Relaxed structures from a DFT study of one Y atom on free-standing pristine monolayer 1H-NbS2

They can include metastable forms and reference structures, such as a clean host or a free molecule. Learned potentials proposed many of the starting structures, and made any amorphous part.

A slab (Nb16S32Y), relaxed in rev-vdW-DF2:
49
Lattice="13.3287 0 0 -6.6643 11.543 0 0 0 17" pbc="T T F"
S 4.999 0.949 6.243
S 6.659 3.849 6.204
S 8.341 6.737 6.243
S 1.65 0.961 6.348
S 8.313 0.952 6.257
S 11.67 0.957 6.34
S -0.004 3.837 6.289
S 3.317 3.863 6.253
S 9.995 3.866 6.257
S -1.677 6.738 6.296
S 1.664 6.733 6.283
S 4.976 6.737 6.253
S -3.345 9.625 6.288
S -0.011 9.624 6.296
S 3.338 9.625 6.289
S 6.656 9.632 6.348
Nb 3.389 1.949 7.805
Nb 9.954 1.947 7.803
Nb 6.645 1.97 7.798
Nb -1.662 4.781 7.844
Nb 1.664 4.789 7.844
Nb 5.032 4.788 7.798
Nb 8.279 4.801 7.798
Nb 6.67 7.631 7.805
Nb -3.365 7.707 7.844
Nb 0.017 7.684 7.847
Nb 3.348 7.706 7.843
Nb -1.694 10.601 7.844
Nb 1.692 10.589 7.844
Nb -0.01 1.957 7.878
Nb -4.969 10.562 7.875
Nb 4.963 10.571 7.878
S 1.785 1.034 9.441
S 5.026 0.982 9.392
S 8.29 0.985 9.377
S 6.66 3.849 9.396
S -0.003 3.872 9.446
S 3.359 3.867 9.382
S 9.955 3.869 9.377
S -1.682 6.733 9.396
S 1.672 6.729 9.409
S 4.994 6.698 9.382
S 8.325 6.697 9.393
S 6.66 9.478 9.441
S -3.314 9.607 9.445
S -0.009 9.63 9.396
S 3.308 9.607 9.446
S 11.534 1.035 9.453
Y -6.664 11.541 10.796

A slab (Nb16S32Y), relaxed in rev-vdW-DF2:
49
Lattice="13.3287 0 0 -6.6643 11.543 0 0 0 17" pbc="T T F"
S 5.008 0.973 6.141
S 11.643 0.975 6.142
S -0.003 3.849 6.144
S 1.666 6.734 6.126
S 8.327 6.722 6.141
S 3.331 9.624 6.144
S 1.658 0.983 6.212
S 8.319 0.983 6.178
S 6.67 3.847 6.161
S 3.329 3.854 6.155
S 9.973 3.85 6.176
S -1.677 6.736 6.158
S 4.993 6.735 6.156
S -3.329 9.619 6.194
S -0.007 9.629 6.157
S 6.644 9.619 6.21
Nb -0.07 1.938 7.716
Nb 3.393 1.932 7.714
Nb 6.642 1.938 7.738
Nb 10.007 1.922 7.738
Nb -1.667 4.788 7.714
Nb 1.656 4.817 7.705
Nb 5.018 4.798 7.717
Nb 8.309 4.823 7.738
Nb 6.69 7.643 7.713
Nb -3.365 7.656 7.71
Nb 0.024 7.684 7.701
Nb 3.32 7.703 7.704
Nb -4.997 10.582 7.716
Nb -1.647 10.631 7.711
Nb 1.684 10.594 7.714
Nb 4.953 10.637 7.715
S 1.661 1.028 9.316
S 5.004 0.968 9.323
S 8.32 0.972 9.289
S 11.65 0.971 9.326
S -0.003 3.857 9.286
S 3.327 3.859 9.275
S 6.661 3.852 9.308
S 9.983 3.854 9.291
S -1.668 6.735 9.264
S 1.665 6.736 9.286
S 4.987 6.734 9.272
S 8.329 6.728 9.322
S -3.284 9.593 9.321
S -0.001 9.623 9.265
S 3.325 9.62 9.285
S 6.606 9.593 9.316
Y -5.007 10.588 10.874

A slab (Nb16S32Y), relaxed in rev-vdW-DF2:
49
Lattice="13.3287 0 0 -6.6643 11.543 0 0 0 17" pbc="T T F"
S 11.618 0.965 6.233
S -0.025 3.884 6.232
S 6.619 3.879 6.238
S 9.947 3.876 6.21
S 8.28 6.757 6.238
S 1.638 0.978 6.348
S 4.953 0.971 6.328
S 8.292 0.97 6.255
S 3.293 3.858 6.292
S 1.635 6.748 6.27
S -1.693 6.763 6.255
S 4.961 6.754 6.296
S -0.053 9.65 6.294
S 3.304 9.638 6.27
S 6.636 9.648 6.292
S -3.363 9.654 6.328
Nb -0.107 1.986 7.793
Nb 6.658 1.979 7.802
Nb 9.978 1.978 7.787
Nb -1.722 4.798 7.787
Nb 1.619 4.811 7.836
Nb 4.977 4.795 7.84
Nb 8.309 4.822 7.795
Nb -3.383 7.674 7.802
Nb -0.023 7.713 7.833
Nb 3.282 7.724 7.84
Nb 6.666 7.721 7.84
Nb 1.64 10.592 7.833
Nb 4.973 10.62 7.836
Nb 3.314 1.968 7.871
Nb -5.046 10.574 7.872
Nb -1.684 10.591 7.875
S 8.323 1 9.363
S 11.594 1.002 9.383
S 1.504 1.055 9.422
S -0.069 3.887 9.383
S 3.292 3.891 9.432
S 6.662 3.885 9.39
S 9.954 3.872 9.373
S -1.704 6.72 9.363
S 1.627 6.744 9.406
S 8.297 6.716 9.39
S 4.966 6.752 9.387
S -0.017 9.629 9.426
S 3.303 9.648 9.406
S 6.606 9.633 9.432
S 5.091 1.052 9.454
S -3.364 9.493 9.455
Y 3.281 0.029 10.79

A slab (Nb16S32Y), relaxed in rev-vdW-DF2:
49
Lattice="13.3287 0 0 -6.6643 11.543 0 0 0 17" pbc="T T F"
S 6.656 9.108 5.92
S -2.907 9.33 6.403
S 2.912 9.324 6.404
S 4.858 6.401 6.685
S 8.465 6.399 6.683
S 0.001 9.573 6.886
S 6.662 3.728 7.007
S 4.937 1.065 7.114
S 8.39 1.067 7.118
S -1.535 6.457 7.086
S 1.529 6.458 7.084
S 1.824 0.816 7.245
S 11.499 0.819 7.251
S 3.064 3.747 7.273
S 10.257 3.749 7.277
Nb -4.911 10.023 7.3
Nb 4.906 10.031 7.315
Nb 6.664 7.466 7.975
Nb 3.36 7.615 8.25
Nb -3.367 7.613 8.25
Nb -1.645 10.55 8.393
Nb 1.648 10.551 8.394
Nb 4.962 4.728 8.514
Nb 8.363 4.735 8.517
S -0.004 3.209 8.643
Nb 0 7.721 8.571
Nb 6.663 1.955 8.674
Nb 3.372 2.008 8.918
Nb 9.954 2.01 8.921
Nb -1.683 5.003 9.036
Nb 1.673 5.005 9.033
Y 0.005 0.56 9.122
S 6.664 9.564 9.106
S -3.656 9.773 9.48
S 3.652 9.77 9.491
S 5.101 6.827 9.794
S 8.22 6.827 9.8
S 0 9.696 10.023
S 6.662 3.904 10.132
S 5.03 0.814 10.199
S 8.296 0.813 10.201
S -1.902 7.123 10.155
S 1.894 7.119 10.158
S 3.484 4.013 10.384
S 9.837 4.014 10.388
S 1.841 1.377 10.931
S 11.49 1.376 10.931
Nb 0 2.816 11.021
S -0.004 5.095 11.08

A slab (Nb16S32Y), relaxed in rev-vdW-DF2:
49
Lattice="13.3287 0 0 -6.6643 11.543 0 0 0 17" pbc="T T F"
S 6.69 9.315 5.793
S 3.053 9.426 6.036
S -3.087 9.301 6.133
S 4.997 6.591 6.172
S 1.488 6.717 6.216
S 3.511 3.585 6.262
S 6.833 3.695 6.439
S 8.436 6.505 6.369
S -0.044 9.518 6.403
S 4.984 0.9 6.537
S 8.43 0.969 6.673
S -1.623 6.332 6.759
S 1.663 0.928 6.989
S 10.211 3.69 7.005
S 11.624 0.93 7.078
Nb 4.919 10.141 7.212
Nb -4.92 10.172 7.28
Nb 2.028 4.869 7.536
Nb 6.667 7.591 7.713
Nb 5.114 4.778 7.829
Nb 3.352 7.561 7.755
S 0.041 3.539 7.988
Nb -3.353 7.608 7.971
Nb -0.044 7.648 8.047
Nb -1.669 10.473 7.96
Nb 1.584 10.472 7.955
Nb 6.617 1.887 8.104
Nb 8.311 4.786 8.121
Nb 3.482 1.966 8.246
Nb 9.893 1.858 8.641
Nb -1.848 4.878 8.83
S 6.628 9.761 9.016
Y -0.042 0.919 9.174
S 3.491 9.591 9.196
S 5.029 6.771 9.35
S -3.563 9.701 9.291
S 1.686 6.536 9.444
S 3.522 4.052 9.468
S 8.201 6.827 9.496
S 6.589 3.85 9.594
S -0.023 9.564 9.578
S 8.098 0.715 9.747
S 4.987 0.802 9.673
S -1.774 7.048 9.805
S 9.63 3.917 10.046
Nb 1.1 4.059 10.083
S 11.148 1.187 10.519
S 1.925 1.865 10.595
S -0.817 4.473 11.207

A slab (Nb16S32Y), relaxed in rev-vdW-DF2:
49
Lattice="13.3287 0 0 -6.6643 11.543 0 0 0 17" pbc="T T F"
S 2.288 0.585 6.033
S 11.03 0.734 6.19
S 3.46 3.82 6.373
S 6.607 9.673 6.445
S 5.219 0.851 6.54
S 1.594 6.893 6.49
S 5.019 6.708 6.611
S -3.154 9.375 6.552
S 0.017 9.55 6.635
S 3.255 9.551 6.552
S 8.215 0.937 6.676
S 6.691 3.848 6.703
S 8.35 6.668 6.688
Y 0.028 1.372 6.823
S 10.057 3.897 6.868
S -1.635 6.568 6.89
S -0.079 3.895 7.266
Nb 1.964 4.98 7.83
Nb 3.479 1.836 7.853
Nb -4.887 10.361 7.91
Nb 4.871 10.523 8.048
Nb 3.347 7.684 8.134
Nb 9.898 1.855 8.187
Nb 4.949 4.796 8.202
Nb 6.652 7.697 8.162
Nb -1.611 10.511 8.175
Nb 1.641 10.532 8.201
Nb 6.613 1.938 8.256
Nb 8.26 4.838 8.332
Nb -3.35 7.637 8.284
Nb 0.041 7.706 8.287
Nb -1.792 4.838 8.741
S 1.672 0.884 9.205
S 11.992 1.212 9.235
Nb 0.619 3.046 9.506
S 3.066 3.697 9.649
S 6.684 9.719 9.571
S 4.871 0.941 9.669
S 1.72 6.651 9.69
S 4.989 6.739 9.723
S -3.37 9.636 9.711
S 3.379 9.63 9.728
S 8.312 0.931 9.789
S 6.547 3.848 9.833
S 8.233 6.78 9.828
S 0 9.633 9.815
S 9.777 3.721 9.946
S -1.664 6.913 9.977
S -0.667 4.175 10.967

A slab (Nb16S32Y), relaxed in rev-vdW-DF2:
49
Lattice="13.3287 0 0 -6.6643 11.543 0 0 0 17" pbc="T T F"
S 1.64 1.242 6.004
S -2.968 9.561 6.037
S 5.293 6.645 6.141
S 1.519 6.825 6.12
S 3.369 3.847 6.177
S 0.007 4.018 6.244
S 5.137 0.985 6.308
S 6.827 3.726 6.321
S -1.594 6.803 6.33
S 10.047 3.857 6.444
S 8.373 6.763 6.39
S 0.319 9.757 6.621
S 11.725 0.96 6.674
S 8.527 0.834 6.757
S 6.78 9.56 6.761
Nb -4.61 10.798 7.149
Nb 3.418 7.274 7.388
Nb 5.053 4.675 7.742
S 3.573 9.675 7.745
Nb 3.367 1.953 7.754
Nb 1.76 4.878 7.793
Nb -3.257 7.745 7.84
Nb 0.044 2.266 7.857
Nb 8.341 4.841 7.936
Nb -1.621 4.93 7.931
Nb -1.609 10.645 7.886
Nb 6.68 1.911 8.004
Nb 0.007 7.76 7.966
Nb 6.688 7.503 8.095
Nb 10.121 2.085 8.171
Nb 1.529 10.719 8.643
Y 5.78 10.92 8.841
S 1.54 0.754 9.138
S -3.511 9.743 9.179
S 3.335 3.798 9.345
S 4.906 6.441 9.341
S 4.898 0.999 9.445
S 1.856 6.883 9.372
S 6.649 3.871 9.465
S 0.145 4.057 9.467
S -1.679 6.837 9.493
S 8.439 6.794 9.528
S 10.022 4.103 9.559
S -0.28 9.578 9.697
S 8.354 1.297 9.797
S 11.767 1.586 9.886
Nb 3.7 8.56 9.906
S 6.018 8.902 10.427
S 2.512 10.15 10.996

A slab (Nb16S32Y), relaxed in rev-vdW-DF2:
49
Lattice="13.3287 0 0 -6.6643 11.543 0 0 0 17" pbc="T T F"
S 1.678 0.973 6.142
S 8.314 0.975 6.142
S 9.996 3.849 6.145
S -1.664 6.734 6.126
S 4.997 6.722 6.142
S 0.002 9.624 6.146
S 4.99 0.983 6.18
S 11.657 0.984 6.212
S 3.339 3.848 6.163
S 6.644 3.85 6.177
S -0.001 3.853 6.155
S 1.663 6.736 6.157
S 8.323 6.736 6.159
S -3.337 9.629 6.158
S 3.314 9.618 6.209
S 6.671 9.619 6.196
Nb 0.063 1.933 7.714
Nb 3.313 1.937 7.738
Nb 6.678 1.921 7.739
Nb 9.928 1.938 7.716
Nb -1.673 4.819 7.706
Nb 1.685 4.799 7.717
Nb 4.982 4.824 7.739
Nb 8.331 4.788 7.715
Nb 3.36 7.643 7.713
Nb -3.305 7.685 7.703
Nb -0.011 7.702 7.705
Nb 6.635 7.655 7.711
Nb -4.975 10.631 7.712
Nb -1.647 10.593 7.716
Nb 1.625 10.638 7.715
Nb 5.001 10.582 7.715
S 1.673 0.968 9.323
S 4.991 0.973 9.29
S 8.32 0.97 9.327
S 11.66 1.028 9.315
S -0.003 3.859 9.276
S 3.331 3.852 9.307
S 6.654 3.854 9.292
S 9.996 3.857 9.286
S -1.666 6.736 9.289
S 1.658 6.735 9.273
S 4.999 6.729 9.323
S 8.33 6.734 9.266
S -3.331 9.624 9.268
S -0.004 9.62 9.285
S 3.277 9.594 9.315
S 6.715 9.593 9.321
Y 4.992 10.588 10.874

A slab (Nb16S32Y), relaxed in rev-vdW-DF2:
49
Lattice="13.3287 0 0 -6.6643 11.543 0 0 0 17" pbc="T T F"
S 6.756 9.179 5.682
S 2.989 9.486 5.991
S -3.002 9.144 6.098
S 4.955 6.495 6.238
S 1.534 6.719 6.231
S 3.361 3.605 6.419
S 8.445 6.406 6.39
S -0.033 9.574 6.402
S 6.684 3.708 6.536
S 4.974 0.93 6.597
S 8.374 1.055 6.686
S 1.752 0.828 6.819
S 11.499 0.863 6.926
S -1.564 6.187 6.894
S 10.139 3.755 7.01
Nb 4.973 10.084 7.021
Nb -4.84 10.062 7.168
Nb 1.876 4.917 7.699
Nb 6.668 7.53 7.682
Nb 3.357 7.646 7.732
S 0.016 3.426 7.818
Nb 1.615 10.529 7.949
Nb 4.969 4.719 7.979
Nb -3.353 7.531 7.987
Nb -0.035 7.705 8.021
Nb -1.659 10.478 7.972
Nb 6.594 1.904 8.198
Nb 8.238 4.745 8.19
Nb 3.406 1.902 8.307
Nb 9.874 1.975 8.544
Y -0.021 0.751 8.845
S 6.651 9.679 8.878
Nb -1.799 4.712 9.037
S 3.572 9.708 9.125
S -3.567 9.653 9.249
S 1.75 6.778 9.397
S 4.99 6.796 9.353
S 8.173 6.825 9.509
S 3.24 4.014 9.634
S 0.016 9.591 9.576
S 4.983 0.764 9.715
S 6.484 3.843 9.707
S 8.227 0.777 9.784
S -1.757 7.022 9.811
Nb 0.844 3.537 10.097
S 9.482 3.951 10.122
S 11.779 2.299 10.258
S 1.934 1.398 10.46
S -0.389 4.977 11.318

A slab (Nb16S32Y), relaxed in rev-vdW-DF2:
49
Lattice="13.3287 0 0 -6.6643 11.543 0 0 0 17" pbc="T T F"
Y -0.01 1.896 6.127
S 1.717 0.9 7.677
S 5.001 0.931 7.736
S 8.326 0.927 7.713
S 11.607 0.9 7.686
S 3.34 3.819 7.678
S 6.655 3.822 7.707
S 9.988 3.821 7.674
S -0.002 3.878 7.686
S -1.666 6.705 7.715
S 1.664 6.709 7.728
S 4.996 6.701 7.691
S 8.321 6.704 7.712
S -3.332 9.585 7.733
S 0.002 9.587 7.713
S 3.323 9.585 7.723
S 6.666 9.579 7.678
Nb 0.005 1.89 9.285
Nb 3.354 1.938 9.289
Nb 6.691 1.902 9.285
Nb 9.952 1.944 9.284
Nb -1.732 4.787 9.285
Nb 1.727 4.781 9.287
Nb 4.982 4.789 9.261
Nb 8.341 4.766 9.262
Nb -3.328 7.641 9.285
Nb -0.009 7.67 9.295
Nb 3.356 7.654 9.283
Nb 6.643 7.673 9.262
Nb -5.027 10.507 9.288
Nb -1.64 10.531 9.298
Nb 5.024 10.49 9.286
Nb 1.66 10.553 9.294
S 1.672 0.926 10.805
S 4.995 0.937 10.84
S 11.644 0.925 10.788
S -0.005 3.832 10.791
S 6.654 3.833 10.823
S 1.666 6.704 10.843
S 5.005 6.696 10.839
S 8.311 6.7 10.82
S -3.341 9.588 10.842
S 3.329 9.586 10.846
S 8.332 0.93 10.857
S 3.345 3.823 10.857
S 9.98 3.825 10.857
S -1.666 6.698 10.856
S 0.005 9.586 10.873
S 6.664 9.572 10.857

A slab (Nb16S32Y), relaxed in rev-vdW-DF2:
49
Lattice="13.3287 0 0 -6.6643 11.543 0 0 0 17" pbc="T T F"
S 5.361 6.511 6.113
S 7.115 9.4 6.125
S 11.678 1.638 6.157
S 1.381 6.726 6.366
S 1.677 0.951 6.496
S 6.833 3.726 6.546
S 3.354 3.838 6.484
S 0.089 4.035 6.523
S 8.558 6.677 6.469
S 5.064 0.933 6.631
S 10.055 4.036 6.562
S -1.613 6.872 6.614
S -3.182 9.65 6.591
S 8.421 0.804 6.788
S 0.111 9.709 6.857
Y 5.285 10.874 7.077
Nb 3.458 7.095 7.317
S 3.154 9.473 7.262
Nb 6.845 7.63 7.834
Nb 0.091 2.118 7.998
Nb 10.029 2.133 8.048
Nb 5.102 4.682 8.003
Nb -4.928 10.556 8.043
Nb 3.375 1.952 8.117
Nb 1.76 4.843 8.11
Nb 8.366 4.88 8.141
Nb 6.671 1.927 8.217
Nb -1.61 4.969 8.153
Nb -3.315 7.75 8.17
Nb 0.005 7.72 8.261
Nb -1.68 10.625 8.271
Nb 1.576 10.654 8.73
S 11.692 0.978 9.314
S 5.047 6.702 9.338
S 6.368 9.657 9.324
S 2.009 7 9.487
Nb 4.041 8.888 9.472
S 1.617 0.96 9.58
S 0.074 3.942 9.676
S 3.401 3.864 9.654
S 6.697 3.893 9.698
S 10.065 3.944 9.701
S 8.262 6.831 9.651
S -3.416 9.659 9.747
S 4.965 1.035 9.768
S 8.422 1.25 9.846
S -1.656 6.805 9.79
S -0.175 9.596 9.973
S 2.79 10.147 10.887

A slab (Nb16S32Y), relaxed in rev-vdW-DF2:
49
Lattice="13.3287 0 0 -6.6643 11.543 0 0 0 17" pbc="T T F"
S 2.079 0.694 6.128
S 3.705 3.654 6.113
S 11.084 0.623 6.162
S 1.528 6.996 6.369
S 5.16 0.804 6.472
S 6.854 3.775 6.546
S 5.017 6.731 6.483
S 3.215 9.46 6.526
S 6.678 9.63 6.5
S 8.198 0.829 6.566
S 8.388 6.705 6.634
S -3.287 9.485 6.594
S -0.092 9.516 6.621
S 10.176 3.859 6.793
S -1.689 6.604 6.86
Y -0.111 1.541 7.082
S 0.038 4.086 7.261
Nb 2.25 5.012 7.317
Nb 3.478 1.812 7.836
Nb 5.162 4.799 8.003
Nb 4.875 10.417 8.002
Nb -4.941 10.548 8.047
Nb 9.834 1.802 8.056
Nb 6.621 1.872 8.142
Nb 3.35 7.61 8.112
Nb 6.658 7.654 8.119
Nb 8.328 4.815 8.219
Nb 1.561 10.465 8.157
Nb -1.708 10.55 8.172
Nb -3.376 7.697 8.274
Nb -0.019 7.688 8.265
Nb -1.773 4.86 8.729
S 11.663 0.939 9.323
S 1.486 1.215 9.329
S 3.386 3.832 9.339
Nb 0.989 3.62 9.473
S 1.608 6.311 9.489
S 6.642 9.674 9.582
S 8.278 0.867 9.706
S 4.881 0.984 9.652
S 6.641 3.81 9.7
S 5.017 6.677 9.658
S 3.288 9.518 9.681
S 9.79 3.64 9.849
S 8.249 6.739 9.77
S -0.058 9.587 9.79
S -3.41 9.683 9.75
S -1.733 6.906 9.975
S -0.73 4.065 10.887
